Relaxed structures from a DFT study of CHNH2 adsorbed on N-terminated ε-TaN(10-11)

They can include metastable forms and reference structures, such as a clean host or a free molecule. Learned potentials proposed many of the starting structures, and made any amorphous part.

A slab (CH3N49Ta48), relaxed in rev-vdW-DF2 with the first 56 atoms held:
101
Lattice="10.7408 0 0 0 10.4199 0 0 0 25" pbc="T T F"
N 3.712 1.023 6
N 9.083 3.628 6
N 3.712 6.233 6
N 9.083 8.838 6
Ta 5.541 0 6.553
Ta 0.17 2.605 6.553
Ta 5.541 5.21 6.553
Ta 0.17 7.815 6.553
Ta 2.224 0 6.961
N 7.594 0.559 6.961
Ta 7.594 2.605 6.961
N 2.224 3.164 6.961
Ta 2.224 5.21 6.961
N 7.594 5.769 6.961
Ta 7.594 7.815 6.961
N 2.224 8.374 6.961
Ta 9.648 0 7.369
Ta 4.277 2.605 7.369
Ta 9.648 5.21 7.369
Ta 4.277 7.815 7.369
N 0.735 1.023 7.922
N 6.106 3.628 7.922
N 0.735 6.233 7.922
N 6.106 8.838 7.922
N 5.292 1.023 8.447
N 10.662 3.628 8.447
N 5.292 6.233 8.447
N 10.662 8.838 8.447
Ta 7.12 0 9
Ta 1.75 2.605 9
Ta 7.12 5.21 9
Ta 1.75 7.815 9
Ta 3.803 0 9.408
N 9.174 0.559 9.408
Ta 9.174 2.605 9.408
N 3.803 3.164 9.408
Ta 3.803 5.21 9.408
N 9.174 5.769 9.408
Ta 9.174 7.815 9.408
N 3.803 8.374 9.408
Ta 0.486 0 9.816
Ta 5.857 2.605 9.816
Ta 0.486 5.21 9.816
Ta 5.857 7.815 9.816
N 2.315 1.023 10.369
N 7.685 3.628 10.369
N 2.315 6.233 10.369
N 7.685 8.838 10.369
N 6.872 1.023 10.894
N 1.501 3.628 10.894
N 6.872 6.233 10.894
N 1.501 8.838 10.894
Ta 8.7 0 11.447
Ta 3.33 2.605 11.447
Ta 8.7 5.21 11.447
Ta 3.33 7.815 11.447
Ta 0.013 7.807 11.844
N 0.011 0.561 11.86
Ta 0.015 2.599 11.852
N 5.378 3.159 11.857
Ta 5.386 5.202 11.854
N 0.014 5.767 11.856
N 5.383 8.358 11.861
Ta 5.396 10.401 11.85
Ta 7.427 2.603 12.283
Ta 2.074 5.219 12.257
Ta 7.436 7.811 12.264
Ta 2.067 10.418 12.27
N 3.914 1.016 12.791
N 9.278 3.628 12.806
N 3.893 6.237 12.798
N 9.271 8.839 12.794
N 8.412 0.999 13.346
N 3.05 3.603 13.297
N 8.411 6.21 13.332
N 3.048 8.813 13.322
Ta 10.347 0.032 13.938
Ta 4.959 2.589 13.921
Ta 10.356 5.225 13.941
Ta 4.973 7.791 13.931
N 1.65 0.586 14.345
N 6.997 3.193 14.34
Ta 6.858 5.203 14.264
N 1.61 5.828 14.277
Ta 1.485 7.836 14.258
N 6.996 8.388 14.32
Ta 6.868 10.401 14.272
Ta 1.592 2.602 14.392
Ta 9.132 2.647 14.608
Ta 9.093 7.847 14.592
Ta 3.734 10.412 14.588
Ta 3.629 5.158 14.677
N 5.347 6.125 15.147
N 5.365 0.96 15.164
N 0.014 3.606 15.197
N 10.736 8.795 15.159
C 3.165 3.385 15.957
H 3.663 2.645 16.596
N 2.896 4.65 16.676
H 1.902 4.831 16.853
H 3.467 4.842 17.504

A slab (CH3N49Ta48), relaxed in rev-vdW-DF2 with the first 56 atoms held:
101
Lattice="10.7408 0 0 0 10.4199 0 0 0 25" pbc="T T F"
N 3.712 1.023 6
N 9.083 3.628 6
N 3.712 6.233 6
N 9.083 8.838 6
Ta 5.541 0 6.553
Ta 0.17 2.605 6.553
Ta 5.541 5.21 6.553
Ta 0.17 7.815 6.553
Ta 2.224 0 6.961
N 7.594 0.559 6.961
Ta 7.594 2.605 6.961
N 2.224 3.164 6.961
Ta 2.224 5.21 6.961
N 7.594 5.769 6.961
Ta 7.594 7.815 6.961
N 2.224 8.374 6.961
Ta 9.648 0 7.369
Ta 4.277 2.605 7.369
Ta 9.648 5.21 7.369
Ta 4.277 7.815 7.369
N 0.735 1.023 7.922
N 6.106 3.628 7.922
N 0.735 6.233 7.922
N 6.106 8.838 7.922
N 5.292 1.023 8.447
N 10.662 3.628 8.447
N 5.292 6.233 8.447
N 10.662 8.838 8.447
Ta 7.12 0 9
Ta 1.75 2.605 9
Ta 7.12 5.21 9
Ta 1.75 7.815 9
Ta 3.803 0 9.408
N 9.174 0.559 9.408
Ta 9.174 2.605 9.408
N 3.803 3.164 9.408
Ta 3.803 5.21 9.408
N 9.174 5.769 9.408
Ta 9.174 7.815 9.408
N 3.803 8.374 9.408
Ta 0.486 0 9.816
Ta 5.857 2.605 9.816
Ta 0.486 5.21 9.816
Ta 5.857 7.815 9.816
N 2.315 1.023 10.369
N 7.685 3.628 10.369
N 2.315 6.233 10.369
N 7.685 8.838 10.369
N 6.872 1.023 10.894
N 1.501 3.628 10.894
N 6.872 6.233 10.894
N 1.501 8.838 10.894
Ta 8.7 0 11.447
Ta 3.33 2.605 11.447
Ta 8.7 5.21 11.447
Ta 3.33 7.815 11.447
Ta 0.019 2.592 11.846
N 5.385 3.156 11.849
Ta 0.007 7.809 11.842
N 0.019 0.551 11.863
Ta 5.392 5.196 11.851
N 0.006 5.766 11.851
N 5.37 8.369 11.857
Ta 5.389 10.405 11.859
Ta 2.077 0.001 12.276
Ta 7.44 2.605 12.259
Ta 2.064 5.213 12.268
Ta 7.418 7.81 12.277
N 3.898 1.036 12.763
N 9.276 3.626 12.789
N 3.909 6.233 12.801
N 9.266 8.838 12.798
N 8.421 1.006 13.323
N 3.042 3.597 13.307
N 8.413 6.208 13.343
N 3.038 8.798 13.4
Ta 10.357 0.021 13.939
Ta 4.979 2.594 13.91
Ta 10.345 5.232 13.934
Ta 4.968 7.797 13.958
Ta 6.887 0.003 14.256
N 1.633 0.623 14.321
Ta 1.487 2.628 14.274
N 7.008 3.19 14.31
Ta 6.862 5.192 14.268
N 1.647 5.767 14.34
Ta 1.469 7.771 14.319
N 6.99 8.401 14.344
Ta 9.094 2.638 14.592
Ta 3.748 5.155 14.577
Ta 9.099 7.855 14.597
Ta 3.678 0.029 14.666
N 5.403 0.967 15.127
N 10.73 3.59 15.166
N 5.346 6.136 15.184
N 10.721 8.809 15.185
C 4.068 8.807 15.938
N 2.849 7.984 16.224
H 3.099 7.045 16.587
H 4.807 8.741 16.75
H 2.282 8.42 16.963

A slab (CH3N49Ta48), relaxed in rev-vdW-DF2 with the first 56 atoms held:
101
Lattice="10.7408 0 0 0 10.4199 0 0 0 25" pbc="T T F"
N 3.712 1.023 6
N 9.083 3.628 6
N 3.712 6.233 6
N 9.083 8.838 6
Ta 5.541 0 6.553
Ta 0.17 2.605 6.553
Ta 5.541 5.21 6.553
Ta 0.17 7.815 6.553
Ta 2.224 0 6.961
N 7.594 0.559 6.961
Ta 7.594 2.605 6.961
N 2.224 3.164 6.961
Ta 2.224 5.21 6.961
N 7.594 5.769 6.961
Ta 7.594 7.815 6.961
N 2.224 8.374 6.961
Ta 9.648 0 7.369
Ta 4.277 2.605 7.369
Ta 9.648 5.21 7.369
Ta 4.277 7.815 7.369
N 0.735 1.023 7.922
N 6.106 3.628 7.922
N 0.735 6.233 7.922
N 6.106 8.838 7.922
N 5.292 1.023 8.447
N 10.662 3.628 8.447
N 5.292 6.233 8.447
N 10.662 8.838 8.447
Ta 7.12 0 9
Ta 1.75 2.605 9
Ta 7.12 5.21 9
Ta 1.75 7.815 9
Ta 3.803 0 9.408
N 9.174 0.559 9.408
Ta 9.174 2.605 9.408
N 3.803 3.164 9.408
Ta 3.803 5.21 9.408
N 9.174 5.769 9.408
Ta 9.174 7.815 9.408
N 3.803 8.374 9.408
Ta 0.486 0 9.816
Ta 5.857 2.605 9.816
Ta 0.486 5.21 9.816
Ta 5.857 7.815 9.816
N 2.315 1.023 10.369
N 7.685 3.628 10.369
N 2.315 6.233 10.369
N 7.685 8.838 10.369
N 6.872 1.023 10.894
N 1.501 3.628 10.894
N 6.872 6.233 10.894
N 1.501 8.838 10.894
Ta 8.7 0 11.447
Ta 3.33 2.605 11.447
Ta 8.7 5.21 11.447
Ta 3.33 7.815 11.447
N 5.381 3.161 11.841
Ta 0.014 7.809 11.841
Ta 5.399 10.393 11.849
N 0.012 0.566 11.861
Ta 0.014 2.602 11.852
Ta 5.379 5.205 11.858
N 0.016 5.769 11.856
N 5.382 8.353 11.862
Ta 2.064 0.006 12.272
Ta 7.437 2.603 12.274
Ta 2.07 5.212 12.271
Ta 7.435 7.811 12.263
N 3.92 1.007 12.787
N 9.275 3.631 12.8
N 3.875 6.241 12.799
N 9.273 8.842 12.793
N 8.415 0.996 13.344
N 3.085 3.573 13.347
N 8.414 6.217 13.323
N 3.045 8.816 13.324
Ta 10.35 0.037 13.942
Ta 5.013 2.567 13.875
Ta 10.348 5.236 13.941
Ta 4.962 7.775 13.939
N 1.654 0.614 14.35
N 7.007 3.202 14.347
Ta 6.868 5.218 14.257
N 1.587 5.845 14.258
Ta 1.488 7.833 14.255
N 6.994 8.372 14.319
Ta 6.881 10.38 14.268
Ta 1.547 2.642 14.421
Ta 9.112 2.651 14.608
Ta 9.095 7.856 14.592
Ta 3.731 10.417 14.586
Ta 3.651 5.122 14.661
N 5.381 0.937 15.168
N 10.695 3.63 15.204
N 5.364 6.127 15.162
N 10.736 8.8 15.16
N 4.166 3.452 16.148
C 2.713 3.754 16.07
H 4.439 2.449 16.188
H 4.703 3.944 16.876
H 2.237 3.972 17.033

A slab (CH3N49Ta48), relaxed in rev-vdW-DF2 with the first 56 atoms held:
101
Lattice="10.7408 0 0 0 10.4199 0 0 0 25" pbc="T T F"
N 3.712 1.023 6
N 9.083 3.628 6
N 3.712 6.233 6
N 9.083 8.838 6
Ta 5.541 0 6.553
Ta 0.17 2.605 6.553
Ta 5.541 5.21 6.553
Ta 0.17 7.815 6.553
Ta 2.224 0 6.961
N 7.594 0.559 6.961
Ta 7.594 2.605 6.961
N 2.224 3.164 6.961
Ta 2.224 5.21 6.961
N 7.594 5.769 6.961
Ta 7.594 7.815 6.961
N 2.224 8.374 6.961
Ta 9.648 0 7.369
Ta 4.277 2.605 7.369
Ta 9.648 5.21 7.369
Ta 4.277 7.815 7.369
N 0.735 1.023 7.922
N 6.106 3.628 7.922
N 0.735 6.233 7.922
N 6.106 8.838 7.922
N 5.292 1.023 8.447
N 10.662 3.628 8.447
N 5.292 6.233 8.447
N 10.662 8.838 8.447
Ta 7.12 0 9
Ta 1.75 2.605 9
Ta 7.12 5.21 9
Ta 1.75 7.815 9
Ta 3.803 0 9.408
N 9.174 0.559 9.408
Ta 9.174 2.605 9.408
N 3.803 3.164 9.408
Ta 3.803 5.21 9.408
N 9.174 5.769 9.408
Ta 9.174 7.815 9.408
N 3.803 8.374 9.408
Ta 0.486 0 9.816
Ta 5.857 2.605 9.816
Ta 0.486 5.21 9.816
Ta 5.857 7.815 9.816
N 2.315 1.023 10.369
N 7.685 3.628 10.369
N 2.315 6.233 10.369
N 7.685 8.838 10.369
N 6.872 1.023 10.894
N 1.501 3.628 10.894
N 6.872 6.233 10.894
N 1.501 8.838 10.894
Ta 8.7 0 11.447
Ta 3.33 2.605 11.447
Ta 8.7 5.21 11.447
Ta 3.33 7.815 11.447
N 0.016 0.555 11.842
Ta 0.018 2.592 11.846
Ta 5.387 10.408 11.844
N 5.377 3.152 11.851
Ta 5.388 5.194 11.851
N 10.736 5.762 11.864
Ta 0.015 7.802 11.862
N 5.39 8.368 11.864
Ta 7.434 2.599 12.263
Ta 2.041 5.207 12.276
Ta 7.451 7.82 12.283
Ta 2.069 10.419 12.258
N 3.903 1.02 12.791
N 9.273 3.617 12.815
N 3.897 6.232 12.799
N 9.266 8.857 12.777
N 8.408 0.999 13.31
N 3.045 3.616 13.329
N 3.045 8.813 13.326
N 8.415 6.197 13.41
Ta 10.35 0.011 13.903
Ta 4.969 2.613 13.933
Ta 4.99 7.849 13.935
Ta 10.303 5.171 14.021
Ta 6.817 5.166 14.233
Ta 6.861 0.016 14.267
N 1.641 0.58 14.303
Ta 1.507 2.579 14.255
N 6.992 3.162 14.317
N 1.623 5.789 14.336
Ta 1.508 7.818 14.256
N 6.977 8.45 14.297
Ta 3.725 0.025 14.594
Ta 9.097 2.565 14.599
Ta 3.721 5.243 14.589
Ta 9.109 7.857 14.66
N 0.059 8.846 15.12
N 5.357 0.978 15.166
N 0.014 3.461 15.174
N 5.373 6.179 15.157
C 9.898 6.192 15.884
H 0.029 6.343 16.532
N 8.699 6.726 16.523
H 7.875 6.117 16.618
H 8.863 7.203 17.414
